Relaxed structures: Pm-3m MgAg(110) on P42/nmc ZrO2(101)

6 cells of MgAg(110) on 4 of ZrO2(101), with [001] along [10-1]; the film is strained by +3.2% and −3.8% in the plane and +1.1% along its normal. The learned potential PET-MAD placed the film on the substrate, for up to three pairs of terminations. DFT then relaxed up to 6 Å on each side of the interface, with the rest of the substrate held and the rest of the film rigid, and the same atoms of each slab alone.

The interface (30 Ag, 30 Mg, 112 O and 56 Zr atoms), relaxed in r2SCAN+rVV10:
228
Lattice="0 6.3232 0 -14.3834 0 0 0 0 44.8" pbc="T T F"
O -12.605 5.756 6.913
O -9.009 5.756 6.913
O -5.413 5.756 6.913
O -1.818 5.756 6.913
O -14.381 2.259 7.129
O -10.786 2.259 7.129
O -7.19 2.259 7.129
O -3.594 2.259 7.129
Zr -12.59 1.315 7.743
Zr -8.994 1.315 7.743
Zr -5.399 1.315 7.743
Zr -1.803 1.315 7.743
Zr -14.365 4.576 7.859
Zr -10.769 4.576 7.859
Zr -7.173 4.576 7.859
Zr -3.577 4.576 7.859
O -12.579 3.701 8.431
O -8.983 3.701 8.431
O -5.387 3.701 8.431
O -1.791 3.701 8.431
O -10.796 0.112 8.691
O -7.2 0.112 8.691
O -3.604 0.112 8.691
O -0.009 0.112 8.691
O -12.59 1.537 9.827
O -8.995 1.537 9.827
O -5.399 1.537 9.827
O -1.803 1.537 9.827
O -14.379 4.298 10.095
O -10.783 4.298 10.095
O -7.187 4.298 10.095
O -3.591 4.298 10.095
Zr -14.382 0.289 10.742
Zr -10.786 0.289 10.742
Zr -7.19 0.289 10.742
Zr -3.594 0.289 10.742
Zr -12.584 3.415 10.687
Zr -8.988 3.415 10.687
Zr -5.392 3.415 10.687
Zr -1.796 3.415 10.687
O -12.584 5.743 11.314
O -8.988 5.743 11.314
O -5.393 5.743 11.314
O -1.797 5.743 11.314
O -10.789 2.171 11.594
O -7.193 2.171 11.594
O -3.597 2.171 11.594
O -0.001 2.171 11.594
O -12.585 3.611 12.777
O -8.99 3.611 12.777
O -5.394 3.611 12.777
O -1.798 3.611 12.777
O -10.787 0.022 13.072
O -7.192 0.022 13.072
O -3.596 0.022 13.072
O 0 0.022 13.072
Zr -10.787 2.328 13.664
Zr -7.192 2.328 13.664
Zr -3.596 2.328 13.664
Zr 0 2.328 13.664
Zr -12.585 5.489 13.664
Zr -8.99 5.489 13.664
Zr -5.394 5.489 13.664
Zr -1.798 5.489 13.664
O -12.585 1.471 14.256
O -8.99 1.471 14.256
O -5.394 1.471 14.256
O -1.798 1.471 14.256
O -10.787 4.206 14.551
O -7.192 4.206 14.551
O -3.596 4.206 14.551
O 0 4.206 14.551
O -12.585 5.655 15.735
O -8.99 5.655 15.735
O -5.394 5.655 15.735
O -1.798 5.655 15.735
O -10.787 2.067 16.03
O -7.192 2.067 16.03
O -3.596 2.067 16.03
O 0 2.067 16.03
Zr -12.585 1.211 16.622
Zr -8.99 1.211 16.622
Zr -5.394 1.211 16.622
Zr -1.798 1.211 16.622
Zr -10.787 4.372 16.622
Zr -7.192 4.372 16.622
Zr -3.596 4.372 16.622
Zr 0 4.372 16.622
O -12.585 3.516 17.214
O -8.99 3.516 17.214
O -5.394 3.516 17.214
O -1.798 3.516 17.214
O -10.787 6.251 17.509
O -7.192 6.251 17.509
O -3.596 6.251 17.509
O 0 6.251 17.509
O -12.585 1.377 18.692
O -8.99 1.377 18.692
O -5.394 1.377 18.692
O -1.798 1.377 18.692
O -10.787 4.112 18.987
O -7.192 4.112 18.987
O -3.596 4.112 18.987
O 0 4.112 18.987
Zr -10.787 0.094 19.579
Zr -7.192 0.094 19.579
Zr -3.596 0.094 19.579
Zr 0 0.094 19.579
Zr -12.585 3.256 19.579
Zr -8.99 3.256 19.579
Zr -5.394 3.256 19.579
Zr -1.798 3.256 19.579
O -12.585 5.561 20.171
O -8.99 5.561 20.171
O -5.394 5.561 20.171
O -1.798 5.561 20.171
O -10.787 1.973 20.466
O -7.192 1.973 20.466
O -3.596 1.973 20.466
O 0 1.973 20.466
O -12.597 3.424 21.648
O -5.382 3.424 21.648
O -1.798 3.384 21.653
O -8.991 3.475 21.657
O -10.821 6.148 21.933
O -7.159 6.147 21.932
O -3.577 6.147 21.96
O -0.018 6.148 21.96
Zr -14.353 2.111 22.545
Zr -10.773 2.144 22.521
Zr -7.204 2.143 22.52
Zr -3.626 2.111 22.545
Zr -1.798 5.239 22.496
Zr -8.99 5.38 22.537
Zr -12.601 5.299 22.562
Zr -5.378 5.3 22.561
O -8.989 1.261 22.905
O -12.573 1.278 23.13
O -5.405 1.277 23.126
O -1.798 1.299 23.223
O -14.349 3.957 23.447
O -3.631 3.958 23.447
O -10.828 4.062 23.419
O -7.153 4.062 23.418
O -1.797 5.35 24.514
O -8.99 5.593 24.631
O -12.718 5.5 24.659
O -5.266 5.499 24.658
O -10.722 1.819 24.852
O -7.253 1.818 24.854
O -14.332 1.818 24.994
O -3.648 1.818 24.991
Zr -1.798 0.908 25.387
Zr -10.748 4.272 25.425
Zr -7.229 4.272 25.423
Zr -12.483 1.06 25.541
Zr -5.493 1.059 25.546
Zr -14.376 4.154 25.519
Zr -3.605 4.153 25.518
Zr -8.987 1.094 25.77
O -8.988 3.348 25.943
O -1.8 3.244 26.211
O -12.438 3.323 26.174
O -5.54 3.323 26.173
O -10.904 6.068 26.424
O -7.078 6.067 26.425
O -3.197 5.89 26.53
O -0.407 5.887 26.534
Mg -1.803 5.895 28.101
Mg -1.801 2.838 28.262
Mg -11.674 2.872 28.285
Mg -6.314 2.87 28.289
Mg -11.222 6.129 28.399
Mg -6.763 6.128 28.4
Ag -13.786 1.219 28.617
Ag -4.201 1.22 28.618
Ag -8.992 1.49 28.665
Ag -8.993 4.297 28.693
Ag -13.834 4.487 28.835
Ag -4.154 4.485 28.835
Ag -1.802 1.169 30.509
Ag -11.409 4.426 30.678
Ag -6.579 4.426 30.68
Ag -1.802 4.5 30.662
Ag -11.361 1.332 30.809
Ag -6.628 1.332 30.811
Mg -13.846 2.828 30.934
Mg -4.142 2.828 30.935
Mg -8.994 6.046 30.87
Mg -8.994 2.891 31.018
Mg -13.753 6.066 30.997
Mg -4.235 6.066 30.997
Ag -13.787 1.297 33.23
Ag -8.992 1.297 33.23
Ag -4.198 1.297 33.23
Mg -11.39 2.878 33.23
Mg -6.595 2.878 33.23
Mg -1.801 2.878 33.23
Ag -13.787 4.459 33.23
Ag -8.992 4.459 33.23
Ag -4.198 4.459 33.23
Mg -11.39 6.04 33.23
Mg -6.595 6.04 33.23
Mg -1.801 6.04 33.23
Mg -13.789 2.878 35.539
Mg -8.994 2.878 35.539
Mg -4.2 2.878 35.539
Mg -13.789 6.039 35.539
Mg -8.994 6.039 35.539
Mg -4.2 6.039 35.539
Ag -11.392 1.298 35.605
Ag -6.597 1.298 35.605
Ag -1.803 1.298 35.605
Ag -11.392 4.459 35.605
Ag -6.597 4.459 35.605
Ag -1.803 4.459 35.605
Ag -13.797 1.297 37.813
Ag -9.003 1.297 37.813
Ag -4.208 1.297 37.813
Ag -13.797 4.459 37.813
Ag -9.003 4.459 37.813
Ag -4.208 4.459 37.813
Mg -11.401 2.879 37.981
Mg -6.607 2.879 37.981
Mg -1.812 2.879 37.981
Mg -11.401 6.04 37.981
Mg -6.607 6.04 37.981
Mg -1.812 6.04 37.981

The strained slab of Pm-3m MgAg(110) alone (30 Ag and 30 Mg atoms), relaxed in r2SCAN+rVV10:
60
Lattice="0 6.3232 0 -14.3834 0 0 0 0 23.04" pbc="T T F"
Mg -11.404 2.902 6.77
Mg -6.612 2.901 6.769
Mg -1.815 2.903 6.77
Mg -11.404 6.063 6.772
Mg -6.609 6.064 6.771
Mg -1.816 6.063 6.772
Ag -13.803 1.318 6.933
Ag -9.008 1.318 6.94
Ag -4.213 1.32 6.935
Ag -13.803 4.481 6.939
Ag -9.006 4.482 6.934
Ag -4.214 4.48 6.934
Ag -11.388 1.319 9.149
Ag -6.592 1.319 9.148
Ag -1.798 1.319 9.146
Ag -11.388 4.482 9.149
Ag -6.594 4.481 9.147
Ag -1.804 4.479 9.149
Mg -13.785 2.902 9.208
Mg -8.991 2.898 9.208
Mg -4.196 2.9 9.208
Mg -13.783 6.059 9.209
Mg -8.992 6.062 9.21
Mg -4.197 6.062 9.209
Ag -13.79 1.319 11.521
Ag -8.996 1.319 11.521
Ag -4.201 1.319 11.521
Mg -11.393 2.9 11.521
Mg -6.598 2.9 11.521
Mg -1.804 2.9 11.521
Ag -13.79 4.48 11.521
Ag -8.996 4.48 11.521
Ag -4.201 4.48 11.521
Mg -11.393 6.061 11.521
Mg -6.598 6.061 11.521
Mg -1.804 6.061 11.521
Mg -13.792 2.899 13.829
Mg -8.998 2.899 13.829
Mg -4.203 2.899 13.829
Mg -13.792 6.061 13.829
Mg -8.998 6.061 13.829
Mg -4.203 6.061 13.829
Ag -11.395 1.319 13.895
Ag -6.6 1.319 13.895
Ag -1.806 1.319 13.895
Ag -11.395 4.481 13.895
Ag -6.6 4.481 13.895
Ag -1.806 4.481 13.895
Ag -13.8 1.319 16.104
Ag -9.006 1.319 16.104
Ag -4.212 1.319 16.104
Ag -13.8 4.48 16.104
Ag -9.006 4.48 16.104
Ag -4.212 4.48 16.104
Mg -11.404 2.9 16.271
Mg -6.61 2.9 16.271
Mg -1.815 2.9 16.271
Mg -11.404 6.061 16.271
Mg -6.61 6.061 16.271
Mg -1.815 6.061 16.271
